Relaxed structures: CuZn(110) on TaN(11−20) (ε-TaN structure)

The metal film is strained to fit the substrate, and the learned potential PET-MAD placed it. DFT then relaxed the substrate's upper half and the film's two nearest planes, with the rest of the film rigid.

The strained film alone (24 Cu and 24 Zn atoms), relaxed in r2SCAN+rVV10:
48
Lattice="0 8.7128 0 -8.9876 0 0 0 0 28.1769" pbc="T T F"
Zn -7.055 4.313 16.54
Zn -4.062 4.29 16.536
Zn -1.048 4.307 16.53
Zn -7.072 8.656 16.562
Zn -4.047 8.665 16.555
Zn -1.054 8.682 16.552
Cu -8.537 2.119 16.652
Cu -5.576 2.116 16.667
Cu -2.544 2.121 16.655
Cu -8.544 6.507 16.659
Cu -5.547 6.493 16.662
Cu -2.575 6.476 16.661
Zn -7.047 1.893 18.602
Zn -4.048 1.907 18.585
Zn -1.059 1.903 18.588
Cu -8.549 4.049 18.57
Cu -5.556 4.057 18.57
Cu -2.55 4.065 18.565
Zn -4.057 6.247 18.584
Zn -1.06 6.24 18.582
Zn -7.043 6.259 18.584
Cu -8.567 8.402 18.588
Cu -5.547 8.412 18.573
Cu -2.552 8.399 18.578
Cu -8.547 2.159 20.552
Cu -5.551 2.159 20.552
Cu -2.555 2.159 20.552
Zn -7.049 4.337 20.552
Zn -4.053 4.337 20.552
Zn -1.057 4.337 20.552
Cu -8.547 6.516 20.552
Cu -5.551 6.516 20.552
Cu -2.555 6.516 20.552
Zn -7.049 8.694 20.552
Zn -4.053 8.694 20.552
Zn -1.057 8.694 20.552
Zn -7.049 2.159 22.607
Zn -4.053 2.159 22.607
Zn -1.057 2.159 22.607
Cu -8.547 4.337 22.607
Cu -5.551 4.337 22.607
Cu -2.555 4.337 22.607
Zn -7.049 6.516 22.607
Zn -4.053 6.516 22.607
Zn -1.057 6.516 22.607
Cu -8.547 8.694 22.607
Cu -5.551 8.694 22.607
Cu -2.555 8.694 22.607

The substrate's slab alone (36 N and 36 Ta atoms), relaxed in r2SCAN+rVV10:
72
Lattice="0 8.7128 0 -8.9876 0 0 0 0 28.1769" pbc="T T F"
N -7.264 0 5.5
N -1.728 0 5.5
N -7.264 2.904 5.5
N -1.728 2.905 5.5
N -7.264 5.808 5.5
N -1.728 5.809 5.5
Ta -6.167 1.452 6.363
Ta -2.825 1.452 6.363
Ta -6.167 4.356 6.363
Ta -2.825 4.356 6.363
Ta -6.167 7.26 6.363
Ta -2.825 7.261 6.363
N -4.496 0 6.464
Ta -0.002 0 6.491
N -4.496 2.904 6.464
Ta -0.002 2.905 6.491
N -4.496 5.808 6.464
Ta -0.002 5.809 6.491
Ta -4.494 0 8.682
Ta -4.494 2.904 8.682
Ta -4.494 5.808 8.682
Ta -7.449 1.452 8.846
Ta -1.54 1.452 8.845
Ta -7.449 4.356 8.846
Ta -1.54 4.356 8.845
Ta -7.449 7.26 8.846
Ta -1.54 7.26 8.845
N -0.001 0 9.249
N -0.001 2.904 9.249
N -0.001 5.808 9.249
N -6.259 0 9.819
N -2.729 0 9.819
N -6.259 2.904 9.819
N -2.729 2.904 9.819
N -6.259 5.809 9.819
N -2.729 5.809 9.819
Ta -0.001 0 11.334
Ta -0.001 2.904 11.334
Ta -0.001 5.808 11.334
Ta -5.989 1.452 11.401
Ta -2.999 1.452 11.401
Ta -5.989 4.356 11.401
Ta -2.999 4.356 11.401
Ta -5.989 7.261 11.401
Ta -2.999 7.261 11.401
N -4.494 0 12.217
N -4.494 2.904 12.217
N -4.494 5.808 12.217
N -7.25 0 12.343
N -1.74 0 12.343
N -7.25 2.904 12.343
N -1.74 2.904 12.343
N -7.25 5.808 12.343
N -1.74 5.808 12.343
Ta -7.453 1.452 13.95
Ta -7.453 4.356 13.95
Ta -7.453 7.26 13.95
Ta -4.495 1.451 14.003
Ta -1.536 1.452 13.95
Ta -4.495 4.356 14.003
Ta -1.536 4.356 13.95
Ta -4.495 7.26 14.003
Ta -1.536 7.26 13.95
N -0.001 0 14.48
N -0.001 2.904 14.48
N -0.001 5.808 14.48
N -5.987 -0.001 14.605
N -3.003 -0.001 14.606
N -5.987 2.904 14.605
N -3.003 2.904 14.606
N -5.987 5.808 14.605
N -3.003 5.808 14.606

The strained film alone (24 Cu and 24 Zn atoms), relaxed in r2SCAN+rVV10:
48
Lattice="0 8.7128 0 -8.9876 0 0 0 0 28.1769" pbc="T T F"
Zn -7.319 3.662 17.014
Zn -4.323 3.662 17.014
Zn -1.327 3.662 17.014
Zn -7.319 8.018 17.014
Zn -4.323 8.018 17.014
Zn -1.327 8.018 17.014
Cu -8.816 1.484 17.119
Cu -5.821 1.484 17.119
Cu -2.825 1.484 17.119
Cu -8.816 5.84 17.119
Cu -5.821 5.84 17.119
Cu -2.825 5.84 17.119
Cu -8.815 3.662 19.033
Cu -5.819 3.662 19.033
Cu -2.823 3.662 19.033
Cu -8.815 8.018 19.033
Cu -5.819 8.018 19.033
Cu -2.823 8.018 19.033
Zn -7.317 1.484 19.051
Zn -4.321 1.484 19.051
Zn -1.325 1.484 19.051
Zn -7.317 5.84 19.051
Zn -4.321 5.84 19.051
Zn -1.325 5.84 19.051
Cu -8.813 1.487 21.018
Cu -5.817 1.487 21.018
Cu -2.821 1.487 21.018
Zn -7.315 3.665 21.018
Zn -4.319 3.665 21.018
Zn -1.323 3.665 21.018
Cu -8.813 5.843 21.018
Cu -5.817 5.843 21.018
Cu -2.821 5.843 21.018
Zn -7.315 8.021 21.018
Zn -4.319 8.021 21.018
Zn -1.323 8.021 21.018
Zn -7.315 1.487 23.073
Zn -4.319 1.487 23.073
Zn -1.323 1.487 23.073
Cu -8.813 3.665 23.074
Cu -5.817 3.665 23.074
Cu -2.821 3.665 23.074
Zn -7.315 5.843 23.073
Zn -4.319 5.843 23.073
Zn -1.323 5.843 23.073
Cu -8.813 8.021 23.074
Cu -5.817 8.021 23.074
Cu -2.821 8.021 23.074
